Relaxed structures: Fm-3m Al(100) on Fm-3m KI(100)

16 cells of Al(100) on 5 of KI(100), with [01-1] along [01-3]; the film is strained by −1.4% and −1.4% in the plane and +1.8% along its normal. The learned potential PET-MAD placed the film on the substrate, for up to three pairs of terminations. DFT then relaxed up to 6 Å on each side of the interface, with the rest of the substrate held and the rest of the film rigid, and the same atoms of each slab alone.

The interface (Al96I30K30), relaxed in r2SCAN+rVV10:
156
Lattice="4.9589 9.9177 0 -9.9177 4.9589 0 0 0 44.8" pbc="T T F"
I 0.001 0.001 6.79
K -2.477 2.482 6.825
I -4.957 4.96 6.79
I 0.001 4.96 6.79
K -7.436 7.441 6.825
K -2.477 7.441 6.825
K 2.482 7.441 6.825
I -4.957 9.918 6.79
I 0.001 9.919 6.79
K -2.477 12.399 6.825
I -2.483 2.48 10.313
K -9.906 4.968 10.297
K -4.947 4.968 10.297
K 0.012 4.968 10.297
I -7.442 7.439 10.313
I -2.483 7.439 10.313
I 2.476 7.439 10.313
K -4.947 9.927 10.297
K 0.012 9.927 10.297
I -2.483 12.398 10.313
I 0 0 13.81
K -2.479 2.479 13.81
I -4.959 4.959 13.81
I 0 4.959 13.81
K -7.438 7.438 13.81
K -2.479 7.438 13.81
K 2.479 7.438 13.81
I -4.959 9.918 13.81
I 0 9.918 13.81
K -2.479 12.397 13.81
K 0 0 17.317
I -2.479 2.479 17.317
K -4.959 4.959 17.317
K 0 4.959 17.317
I -7.438 7.438 17.317
I -2.479 7.438 17.317
I 2.479 7.438 17.317
K -4.959 9.918 17.317
K 0 9.918 17.317
I -2.479 12.397 17.317
I -0.002 0.011 20.831
K -2.481 2.483 20.822
I -4.957 4.959 20.81
I -0.004 4.957 20.826
K -7.437 7.442 20.797
K -2.48 7.443 20.774
K 2.479 7.443 20.787
I -4.962 9.922 20.784
I 0.005 9.923 20.804
K -2.481 12.401 20.776
I -2.508 7.437 24.218
I 2.49 7.441 24.245
I -2.46 12.384 24.221
K -4.98 4.973 24.3
K -0.006 4.994 24.33
I -7.429 7.467 24.273
K -4.94 9.934 24.253
K -0.029 9.881 24.289
K -4.927 14.854 24.339
I -2.499 2.471 24.356
Al -2.856 2.544 27.73
Al -7.813 5.017 27.836
Al -1.623 5.03 27.85
Al -4.106 6.264 27.845
Al 2.099 6.252 27.808
Al -6.573 7.503 27.779
Al -0.372 7.503 27.829
Al -2.857 8.753 27.813
Al 3.342 8.755 27.827
Al -1.616 11.217 27.822
Al -4.112 12.463 27.82
Al -0.367 1.304 27.86
Al -5.333 3.781 27.858
Al 0.851 3.789 27.852
Al -5.338 9.981 27.872
Al 0.861 9.983 27.868
Al -2.239 6.888 29.849
Al -2.241 13.08 29.85
Al -1.007 3.164 29.853
Al -3.476 4.398 29.856
Al -5.96 5.648 29.861
Al 0.242 5.646 29.866
Al -8.431 6.884 29.852
Al -4.721 8.121 29.86
Al 1.482 8.12 29.853
Al -7.2 9.361 29.858
Al -1.002 9.363 29.863
Al -3.476 10.603 29.86
Al 2.72 10.61 29.855
Al -5.96 11.846 29.856
Al 0.247 11.845 29.857
Al -4.718 14.32 29.867
Al -0.377 1.307 31.931
Al -2.86 2.545 31.924
Al -5.341 3.785 31.931
Al 0.857 3.782 31.93
Al -7.818 5.023 31.931
Al -1.619 5.026 31.931
Al -4.096 6.26 31.929
Al 2.101 6.262 31.927
Al -6.577 7.505 31.926
Al -0.38 7.505 31.93
Al -2.862 8.743 31.927
Al 3.338 8.747 31.928
Al -5.339 9.984 31.933
Al 0.861 9.981 31.933
Al -1.615 11.224 31.927
Al -4.099 12.461 31.929
Al -0.999 3.165 33.977
Al -3.479 4.404 33.977
Al -5.958 5.644 33.977
Al 0.24 5.644 33.977
Al -8.437 6.884 33.977
Al -2.239 6.884 33.977
Al -4.718 8.123 33.977
Al 1.48 8.124 33.977
Al -7.198 9.363 33.977
Al -0.999 9.363 33.977
Al -3.479 10.603 33.977
Al 2.72 10.603 33.977
Al -5.958 11.843 33.977
Al 0.24 11.843 33.977
Al -2.239 13.082 33.977
Al -4.718 14.322 33.977
Al -0.38 1.306 36.015
Al -2.86 2.545 36.015
Al -5.339 3.785 36.015
Al 0.86 3.785 36.015
Al -7.818 5.025 36.015
Al -1.62 5.025 36.015
Al -4.099 6.264 36.015
Al 2.099 6.264 36.015
Al -6.579 7.504 36.015
Al -0.38 7.504 36.015
Al -2.86 8.744 36.015
Al 3.339 8.744 36.015
Al -5.339 9.983 36.015
Al 0.86 9.983 36.015
Al -1.62 11.223 36.015
Al -4.099 12.463 36.015
Al -0.998 3.163 38.067
Al -3.478 4.403 38.067
Al -5.957 5.643 38.067
Al 0.241 5.643 38.067
Al -8.437 6.883 38.067
Al -2.238 6.883 38.067
Al -4.718 8.122 38.067
Al 1.481 8.122 38.067
Al -7.197 9.362 38.067
Al -0.998 9.362 38.067
Al -3.478 10.602 38.067
Al 2.721 10.602 38.067
Al -5.957 11.841 38.067
Al 0.241 11.841 38.067
Al -2.238 13.081 38.067
Al -4.718 14.321 38.067

The strained slab of Fm-3m Al(100) alone (Al96), relaxed in r2SCAN+rVV10:
96
Lattice="4.9589 9.9177 0 -9.9177 4.9589 0 0 0 24" pbc="T T F"
Al -0.38 1.305 6.867
Al -2.859 2.544 6.867
Al -5.338 3.784 6.867
Al 0.86 3.784 6.867
Al -7.818 5.024 6.867
Al -1.619 5.024 6.867
Al -4.099 6.263 6.867
Al 2.1 6.264 6.867
Al -6.578 7.503 6.867
Al -0.38 7.503 6.867
Al -2.859 8.743 6.867
Al 3.339 8.743 6.867
Al -5.338 9.983 6.867
Al 0.86 9.983 6.867
Al -1.619 11.222 6.867
Al -4.099 12.462 6.867
Al -1 3.164 8.895
Al -3.479 4.404 8.895
Al -5.959 5.644 8.895
Al 0.24 5.644 8.895
Al -8.438 6.883 8.895
Al -2.24 6.883 8.895
Al -4.719 8.123 8.895
Al 1.48 8.123 8.895
Al -7.198 9.363 8.895
Al -1 9.363 8.895
Al -3.479 10.602 8.895
Al 2.719 10.602 8.895
Al -5.959 11.842 8.895
Al 0.24 11.842 8.895
Al -2.239 13.082 8.895
Al -4.719 14.322 8.895
Al -0.38 1.305 10.973
Al -2.86 2.544 10.973
Al -5.339 3.784 10.973
Al 0.86 3.784 10.973
Al -7.818 5.024 10.973
Al -1.62 5.024 10.973
Al -4.099 6.263 10.973
Al 2.099 6.264 10.973
Al -6.579 7.503 10.973
Al -0.38 7.503 10.973
Al -2.859 8.743 10.973
Al 3.339 8.743 10.973
Al -5.339 9.983 10.973
Al 0.86 9.983 10.973
Al -1.62 11.222 10.973
Al -4.099 12.462 10.973
Al -1 3.164 13.018
Al -3.48 4.403 13.018
Al -5.959 5.643 13.018
Al 0.239 5.643 13.018
Al -8.438 6.883 13.018
Al -2.24 6.883 13.018
Al -4.719 8.123 13.018
Al 1.479 8.123 13.018
Al -7.199 9.362 13.018
Al -1 9.362 13.018
Al -3.48 10.602 13.018
Al 2.719 10.602 13.018
Al -5.959 11.842 13.018
Al 0.239 11.842 13.018
Al -2.24 13.081 13.018
Al -4.719 14.321 13.018
Al -0.381 1.305 15.056
Al -2.861 2.544 15.056
Al -5.34 3.784 15.056
Al 0.859 3.784 15.056
Al -7.819 5.024 15.056
Al -1.621 5.024 15.056
Al -4.1 6.263 15.056
Al 2.098 6.263 15.056
Al -6.58 7.503 15.056
Al -0.381 7.503 15.056
Al -2.861 8.743 15.056
Al 3.338 8.743 15.056
Al -5.34 9.983 15.056
Al 0.859 9.983 15.056
Al -1.621 11.222 15.056
Al -4.1 12.462 15.056
Al -0.999 3.163 17.108
Al -3.479 4.402 17.108
Al -5.958 5.642 17.108
Al 0.24 5.642 17.108
Al -8.438 6.882 17.108
Al -2.239 6.882 17.108
Al -4.719 8.121 17.108
Al 1.48 8.121 17.108
Al -7.198 9.361 17.108
Al -0.999 9.361 17.108
Al -3.479 10.601 17.108
Al 2.72 10.601 17.108
Al -5.958 11.841 17.108
Al 0.24 11.841 17.108
Al -2.239 13.08 17.108
Al -4.719 14.32 17.108
